Relaxed structures: Fm-3m ScSe(100) on Cmc21 Bi2GeO5(110)

6 cells of ScSe(100) on 2 of Bi2GeO5(110), with [001] along [001]; the film is strained by +1.5% and −1.8% in the plane and +0.3% along its normal. The learned potential PET-MAD placed the film on the substrate, for up to three pairs of terminations. DFT then relaxed up to 6 Å on each side of the interface, with the rest of the substrate held and the rest of the film rigid, and the same atoms of each slab alone.

The interface (32 Bi, 16 Ge, 80 O, 30 Sc and 30 Se atoms), relaxed in r2SCAN+rVV10:
188
Lattice="5.356 0 0 0 16.603 0 0 0 48" pbc="T T F"
Bi 4.975 4.072 7.141
Bi 4.975 12.374 7.141
O 3.476 5.552 7.515
O 3.476 13.853 7.515
O 3.787 2.497 7.724
O 3.787 10.798 7.724
O 0.701 3.326 8.752
Ge 2.99 6.582 8.828
O 3.189 8.277 8.822
O 0.701 11.627 8.752
Ge 2.99 14.884 8.828
O 3.189 16.578 8.822
Bi 5.094 1.25 8.945
Bi 5.094 9.552 8.945
O 1.252 6.256 9.133
O 1.252 14.557 9.133
Bi 2.475 3.513 10.217
O 3.907 5.916 10.226
Bi 2.475 11.814 10.217
O 3.907 14.217 10.226
Ge 0.277 6.038 10.625
Ge 0.277 14.339 10.625
O 4.147 1.88 10.743
O 4.147 10.181 10.743
O 1.452 1.786 10.94
O 1.452 10.088 10.94
O 0.794 4.546 11.318
O 0.794 12.848 11.318
O 0.457 7.396 11.675
O 0.457 15.698 11.675
Bi 2.665 0.076 11.809
Bi 2.665 8.377 11.809
Bi 5.35 2.529 12.487
O 3.13 3.69 12.52
Bi 5.35 10.83 12.487
O 3.13 11.991 12.52
O 4.139 0.833 13.379
O 4.139 9.135 13.379
O 1.461 0.799 13.478
O 3.13 6.559 13.525
O 1.461 9.1 13.478
O 3.13 14.861 13.525
Ge 2.844 4.867 13.758
Ge 2.844 13.168 13.758
Bi 0.017 7.514 14.166
Bi 0.017 15.815 14.166
O 1.132 4.69 14.263
O 1.132 12.992 14.263
O 3.81 4.366 15.191
O 3.81 12.667 15.191
Bi 2.695 1.542 15.288
Bi 2.695 9.843 15.288
Ge 0.166 4.189 15.696
Ge 0.166 12.49 15.696
O 0.452 2.497 15.93
O 0.452 10.798 15.93
O 4.139 8.257 15.977
O 4.139 16.558 15.977
O 1.461 8.222 16.075
O 1.461 16.524 16.075
O 0.452 5.366 16.934
O 0.452 13.668 16.934
Bi 2.695 6.513 17.027
Bi 2.695 14.814 17.027
Bi 0.017 0.732 17.603
Bi 0.017 9.034 17.603
O 3.13 1.878 17.697
O 3.13 10.18 17.697
O 4.139 7.324 18.555
O 4.139 15.625 18.555
O 3.13 4.748 18.701
O 1.461 7.289 18.654
O 3.13 13.049 18.701
O 1.461 15.591 18.654
Ge 2.844 3.056 18.934
Ge 2.844 11.357 18.934
Bi 0.017 5.703 19.342
Bi 0.017 14.004 19.342
O 1.132 2.879 19.439
O 1.132 11.181 19.439
O 3.81 2.554 20.367
O 3.81 10.856 20.367
Bi 2.695 8.032 20.464
Bi 2.695 16.334 20.464
Ge 0.166 2.378 20.872
Ge 0.166 10.679 20.872
O 0.452 0.685 21.105
O 0.452 8.987 21.105
O 4.139 6.446 21.152
O 4.139 14.747 21.152
O 1.461 6.411 21.251
O 1.461 14.713 21.251
O 0.482 3.567 22.078
O 0.48 11.851 22.123
Bi 2.684 4.679 22.187
Bi 2.718 13.069 22.224
Bi 0.001 7.233 22.75
O 3.131 8.327 22.807
Bi 5.317 15.6 22.783
O 3.174 0.051 22.863
O 3.348 11.069 23.708
O 3.215 2.874 23.776
O 1.421 5.492 23.79
O 4.076 5.55 23.758
O 4.206 13.791 23.752
O 1.576 13.722 24.004
Ge 2.962 9.424 24.132
Ge 2.952 1.221 24.16
Bi 5.339 12.117 24.435
Bi 0.079 3.897 24.625
O 1.247 1.075 24.682
O 1.307 8.985 24.684
O 4.053 8.617 25.347
O 3.989 0.452 25.416
Bi 2.745 6.113 25.505
Bi 2.591 14.406 25.814
Ge 0.294 0.479 26.068
Ge 0.253 8.935 26.109
O 1.591 4.47 26.217
O 4.287 4.822 26.26
O 0.683 15.425 26.326
O 4.16 12.677 26.476
O 0.206 10.512 26.818
O 1.553 12.803 26.835
Bi 2.803 10.934 26.915
Bi 3.061 3.247 27.207
O 0.607 7.66 27.224
O 0.426 1.574 27.432
Sc 0.024 12.279 27.992
Sc 0.491 7.299 29.14
Sc 0.467 1.71 29.383
Se 0.444 4.542 29.695
Se 3.163 7.343 29.654
Se 0.51 15.59 29.748
Se 0.454 10.058 29.8
Se 3.249 12.922 29.78
Se 3.152 1.656 29.891
Sc 3.118 4.499 29.927
Sc 3.127 10.245 29.964
Sc 3.192 15.577 30.084
Se 0.488 7.319 32.426
Se 0.488 1.775 32.47
Sc 0.477 4.561 32.455
Sc 3.167 7.33 32.457
Sc 0.489 10.094 32.483
Se 0.522 12.839 32.535
Sc 3.205 12.826 32.465
Sc 0.503 15.581 32.466
Sc 3.166 1.781 32.575
Se 3.157 4.558 32.589
Se 3.167 10.077 32.604
Se 3.181 15.598 32.645
Sc 0.497 1.775 35.278
Se 3.175 1.775 35.278
Se 0.497 4.542 35.278
Sc 3.175 4.542 35.278
Sc 0.497 7.309 35.278
Se 3.175 7.309 35.278
Se 0.497 10.077 35.278
Sc 3.175 10.077 35.278
Sc 0.497 12.844 35.278
Se 3.175 12.844 35.278
Se 0.497 15.611 35.278
Sc 3.175 15.611 35.278
Se 0.491 1.765 37.927
Se 3.169 4.532 37.927
Se 0.491 7.299 37.927
Se 3.169 10.066 37.927
Se 0.491 12.833 37.927
Se 3.169 15.6 37.927
Sc 3.171 1.764 38.074
Sc 0.493 4.531 38.074
Sc 3.171 7.298 38.074
Sc 0.493 10.066 38.074
Sc 3.171 12.833 38.074
Sc 0.493 15.6 38.074
Sc 0.49 1.77 40.494
Sc 3.168 4.537 40.494
Sc 0.49 7.304 40.494
Sc 3.168 10.072 40.494
Sc 0.49 12.839 40.494
Sc 3.168 15.606 40.494
Se 3.167 1.769 40.859
Se 0.489 4.536 40.859
Se 3.167 7.303 40.859
Se 0.489 10.07 40.859
Se 3.167 12.837 40.859
Se 0.489 15.604 40.859

The strained slab of Fm-3m ScSe(100) alone (30 Sc and 30 Se atoms), relaxed in r2SCAN+rVV10:
60
Lattice="5.356 0 0 0 16.603 0 0 0 25.6" pbc="T T F"
Se 3.186 1.777 7.102
Se 0.508 4.543 7.1
Se 3.186 7.312 7.101
Se 0.508 10.077 7.101
Se 3.186 12.845 7.1
Se 0.508 15.613 7.101
Sc 0.508 1.777 7.553
Sc 3.187 4.545 7.553
Sc 0.508 7.309 7.553
Sc 3.186 10.081 7.553
Sc 0.508 12.845 7.553
Sc 3.186 15.611 7.553
Sc 3.187 1.777 9.896
Sc 0.509 4.545 9.895
Sc 3.187 7.308 9.896
Sc 0.509 10.08 9.896
Sc 3.187 12.845 9.895
Sc 0.509 15.611 9.895
Se 0.509 1.777 10.147
Se 3.187 4.543 10.147
Se 0.509 7.313 10.147
Se 3.187 10.077 10.147
Se 0.509 12.846 10.147
Se 3.187 15.613 10.147
Sc 0.51 1.782 12.809
Se 3.188 1.782 12.809
Se 0.51 4.549 12.809
Sc 3.188 4.549 12.809
Sc 0.51 7.316 12.809
Se 3.188 7.316 12.809
Se 0.51 10.084 12.809
Sc 3.188 10.084 12.809
Sc 0.51 12.851 12.809
Se 3.188 12.851 12.809
Se 0.51 15.618 12.809
Sc 3.188 15.618 12.809
Se 0.505 1.772 15.458
Se 3.183 4.539 15.458
Se 0.505 7.306 15.458
Se 3.183 10.073 15.458
Se 0.505 12.84 15.458
Se 3.183 15.607 15.458
Sc 3.184 1.771 15.605
Sc 0.506 4.538 15.605
Sc 3.184 7.306 15.605
Sc 0.506 10.073 15.605
Sc 3.184 12.84 15.605
Sc 0.506 15.607 15.605
Sc 0.503 1.777 18.025
Sc 3.182 4.544 18.025
Sc 0.503 7.312 18.025
Sc 3.182 10.079 18.025
Sc 0.503 12.846 18.025
Sc 3.182 15.613 18.025
Se 3.181 1.776 18.39
Se 0.503 4.543 18.39
Se 3.181 7.31 18.39
Se 0.503 10.077 18.39
Se 3.181 12.844 18.39
Se 0.503 15.612 18.39
